Relaxed structures: Im-3m Ta(110) on Im-3 IrSb3(110)

8 cells of Ta(110) on 1 of IrSb3(110), with [1-1-2] along [1-1-1]; the film is strained by −0.3% and −0.3% in the plane and +0.4% along its normal. The learned potential PET-MAD placed the film on the substrate, for up to three pairs of terminations. DFT then relaxed up to 6 Å on each side of the interface, with the rest of the substrate held and the rest of the film rigid, and the same atoms of each slab alone.

The interface (Ir16Sb48Ta40), relaxed in r2SCAN+rVV10:
104
Lattice="8.0458 0 0 -2.682 7.5857 0 0 0 50.4" pbc="T T F"
Ir 3.998 0.118 7.13
Sb 2.631 2.128 7.752
Sb 4.612 4.264 7.817
Sb 0.064 5.656 7.91
Sb 5.437 0.147 9.147
Sb 6.89 2.585 9.108
Ir 1.307 1.918 10.041
Sb -1.616 6.848 9.959
Sb 1.706 4.518 10.087
Ir 4.064 5.663 10.06
Sb 3.611 1.348 11.145
Sb 5.259 3.674 11.217
Sb 0.048 5.654 12.117
Sb 0.039 1.798 12.363
Sb 3.682 6.95 12.363
Ir 4.023 0 13.369
Ir -1.341 3.793 13.369
Sb 1.682 0.636 14.376
Sb 5.325 5.788 14.376
Sb 5.325 1.924 14.594
Sb 0.039 3.919 15.6
Sb 1.682 6.243 15.6
Sb 3.682 3.086 16.607
Sb 7.046 0.707 16.702
Ir 1.341 1.896 16.654
Ir 4.023 5.689 16.654
Sb -1.682 5.136 17.708
Sb -0.039 7.46 17.708
Sb 5.403 1.869 18.714
Sb 1 3.157 18.933
Sb 2.721 5.591 18.933
Ir 4.023 0 19.939
Ir -1.341 3.793 19.939
Sb 2.643 1.995 20.945
Sb 4.364 4.429 20.945
Sb -0.039 5.717 21.163
Sb 5.403 0.126 22.17
Sb 7.046 2.45 22.17
Ir 1.341 1.896 23.224
Ir 4.023 5.689 23.224
Sb -1.682 6.879 23.176
Sb 1.682 4.5 23.271
Sb 3.682 1.343 24.277
Sb 5.325 3.667 24.277
Sb 0.039 5.662 25.284
Sb 0.039 1.798 25.502
Sb 3.682 6.95 25.502
Ir 4.023 0 26.508
Ir -1.341 3.793 26.508
Sb 1.668 0.606 27.505
Sb 5.328 5.787 27.526
Sb 5.36 1.898 27.691
Sb -0.018 3.931 28.793
Sb 1.591 6.266 28.773
Sb 3.594 3.171 29.443
Ir 1.323 1.879 29.738
Sb 7.073 0.696 29.839
Ir 3.96 5.721 29.754
Sb -0.242 7.402 31.058
Sb 6.17 5.012 31.164
Sb 4.853 1.905 31.859
Ir -0.549 2.183 32.035
Sb 1.868 3.182 31.956
Sb 2.705 6.095 32.041
Ta 0.97 7.486 33.824
Ta -1.609 6.415 33.929
Ta 6.308 3.64 33.955
Ta 6.403 0.725 34.086
Ta 0.908 4.636 34.081
Ta 0.966 1.63 34.155
Ta 3.614 2.701 34.153
Ta 3.842 5.458 34.364
Ta 2.364 0.784 36.392
Ta 5.027 1.723 36.389
Ta -0.373 2.69 36.372
Ta 2.309 3.659 36.411
Ta -0.34 5.544 36.358
Ta 2.324 6.513 36.401
Ta 5.055 7.413 36.403
Ta 5.066 4.534 36.486
Ta 6.358 0.798 38.726
Ta 0.994 1.746 38.726
Ta 3.676 2.694 38.726
Ta 6.358 3.642 38.726
Ta 0.994 4.59 38.726
Ta 3.676 5.539 38.726
Ta -1.688 6.487 38.726
Ta 0.994 7.435 38.726
Ta 2.337 0.802 41.094
Ta 5.019 1.75 41.094
Ta -0.345 2.698 41.094
Ta 2.337 3.646 41.094
Ta 5.019 4.595 41.094
Ta -0.345 5.543 41.094
Ta 2.337 6.491 41.094
Ta 5.019 7.439 41.094
Ta 6.362 0.805 43.309
Ta 0.998 1.754 43.309
Ta 3.68 2.702 43.309
Ta 6.362 3.65 43.309
Ta 0.998 4.598 43.309
Ta 3.68 5.546 43.309
Ta -1.684 6.495 43.309
Ta 0.998 7.443 43.309

The strained slab of Im-3m Ta(110) alone (Ta40), relaxed in r2SCAN+rVV10:
40
Lattice="8.0458 0 0 -2.682 7.5857 0 0 0 22.4" pbc="T T F"
Ta 6.345 0.744 6.635
Ta 0.981 1.693 6.635
Ta 3.663 2.641 6.635
Ta 6.345 3.589 6.635
Ta 0.981 4.538 6.635
Ta 3.663 5.486 6.635
Ta -1.702 6.434 6.635
Ta 0.981 7.383 6.635
Ta 2.322 0.745 8.887
Ta 5.004 1.693 8.887
Ta -0.36 2.641 8.887
Ta 2.322 3.589 8.887
Ta 5.004 4.537 8.887
Ta -0.36 5.486 8.887
Ta 2.322 6.434 8.887
Ta 5.004 7.382 8.887
Ta 6.344 0.744 11.201
Ta 0.98 1.692 11.201
Ta 3.662 2.64 11.201
Ta 6.344 3.588 11.201
Ta 0.98 4.537 11.201
Ta 3.662 5.485 11.201
Ta -1.702 6.433 11.201
Ta 0.98 7.381 11.201
Ta 2.323 0.748 13.569
Ta 5.005 1.696 13.569
Ta -0.359 2.644 13.569
Ta 2.323 3.593 13.569
Ta 5.005 4.541 13.569
Ta -0.359 5.489 13.569
Ta 2.323 6.437 13.569
Ta 5.005 7.386 13.569
Ta 6.348 0.752 15.784
Ta 0.984 1.7 15.784
Ta 3.666 2.648 15.784
Ta 6.348 3.596 15.784
Ta 0.984 4.545 15.784
Ta 3.666 5.493 15.784
Ta -1.698 6.441 15.784
Ta 0.984 7.389 15.784
